Relaxed crystal structures

La2Mg17 (R-3m), relaxed in r2SCAN:
{"group": "R-3m", "cell": {"a": 10.329, "c": 15.264}, "sites": [["La", "6c", 0, 0, 0.3327], ["Mg", "6c", 0, 0, 0.0987], ["Mg", "9d", 0.5, 0, 0.5], ["Mg", "18f", 0.2986, 0, 0], ["Mg", "18h", 0.4972, 0.5028, 0.1525]]}

La2Cu17 (R-3m), relaxed in r2SCAN:
{"group": "R-3m", "cell": {"a": 8.578, "c": 12.548}, "sites": [["La", "6c", 0, 0, 0.3434], ["Cu", "6c", 0, 0, 0.096], ["Cu", "9d", 0.5, 0, 0.5], ["Cu", "18f", 0.2883, 0, 0], ["Cu", "18h", 0.5028, 0.4972, 0.1569]]}

LaCu3Si2 (P6/mmm), relaxed in PBE:
{"group": "P6/mmm", "cell": {"a": 5.484, "c": 3.755}, "sites": [["La", "1a", 0, 0, 0], ["Si", "2c", "1/3", "2/3", 0], ["Cu", "3g", 0.5, 0, 0.5]]}

La2Ni6Cu11 (R-3m), relaxed in r2SCAN:
{"group": "R-3m", "cell": {"a": 8.424, "c": 12.435}, "sites": [["La", "6c", 0, 0, 0.3375], ["Cu", "6c", 0, 0, 0.0935], ["Cu", "9d", 0.5, 0, 0.5], ["Ni", "18f", 0.2898, 0, 0], ["Cu", "18h", 0.5018, 0.4982, 0.1568]]}

La2Cu11Zn6 (R-3m), relaxed in r2SCAN:
{"group": "R-3m", "cell": {"a": 8.848, "c": 12.404}, "sites": [["La", "6c", 0, 0, 0.3499], ["Cu", "6c", 0, 0, 0.1012], ["Cu", "9d", 0.5, 0, 0.5], ["Zn", "18f", 0.2918, 0, 0], ["Cu", "18h", 0.5042, 0.4958, 0.1541]]}

La2Cu9Zn8 (R-3m), relaxed in r2SCAN:
{"group": "R-3m", "cell": {"a": 8.863, "c": 12.553}, "sites": [["La", "6c", 0, 0, 0.3551], ["Zn", "6c", 0, 0, 0.1059], ["Cu", "9d", 0.5, 0, 0.5], ["Zn", "18f", 0.2959, 0, 0], ["Cu", "18h", 0.5043, 0.4957, 0.1544]]}

La2Cu5Zn12 (R-3m), relaxed in r2SCAN:
{"group": "R-3m", "cell": {"a": 8.897, "c": 12.953}, "sites": [["La", "6c", 0, 0, 0.3401], ["Cu", "6c", 0, 0, 0.1001], ["Cu", "9d", 0.5, 0, 0.5], ["Zn", "18f", 0.2838, 0, 0], ["Zn", "18h", 0.5042, 0.4958, 0.1543]]}

La2Cu11Ga6 (R-3m), relaxed in PBE:
{"group": "R-3m", "cell": {"a": 8.984, "c": 12.641}, "sites": [["La", "6c", 0, 0, 0.344], ["Cu", "6c", 0, 0, 0.1019], ["Cu", "9d", 0.5, 0, 0.5], ["Ga", "18f", 0.2966, 0, 0], ["Cu", "18h", 0.5025, 0.4975, 0.1558]]}

LaCuGa3 (I4mm), relaxed in PBE:
{"group": "I4mm", "cell": {"a": 4.313, "c": 10.51}, "sites": [["La", "2a", 0, 0, 0], ["Cu", "2a", 0, 0, 0.6346], ["Ga", "2a", 0, 0, 0.404], ["Ga", "4b", 0, 0.5, 0.25]]}

La2Ni3Cu14 (R-3m), relaxed in r2SCAN:
{"group": "R-3m", "cell": {"a": 8.528, "c": 12.432}, "sites": [["La", "6c", 0, 0, 0.337], ["Cu", "6c", 0, 0, 0.0965], ["Ni", "9d", 0.5, 0, 0.5], ["Cu", "18f", 0.2877, 0, 0], ["Cu", "18h", 0.503, 0.497, 0.1571]]}
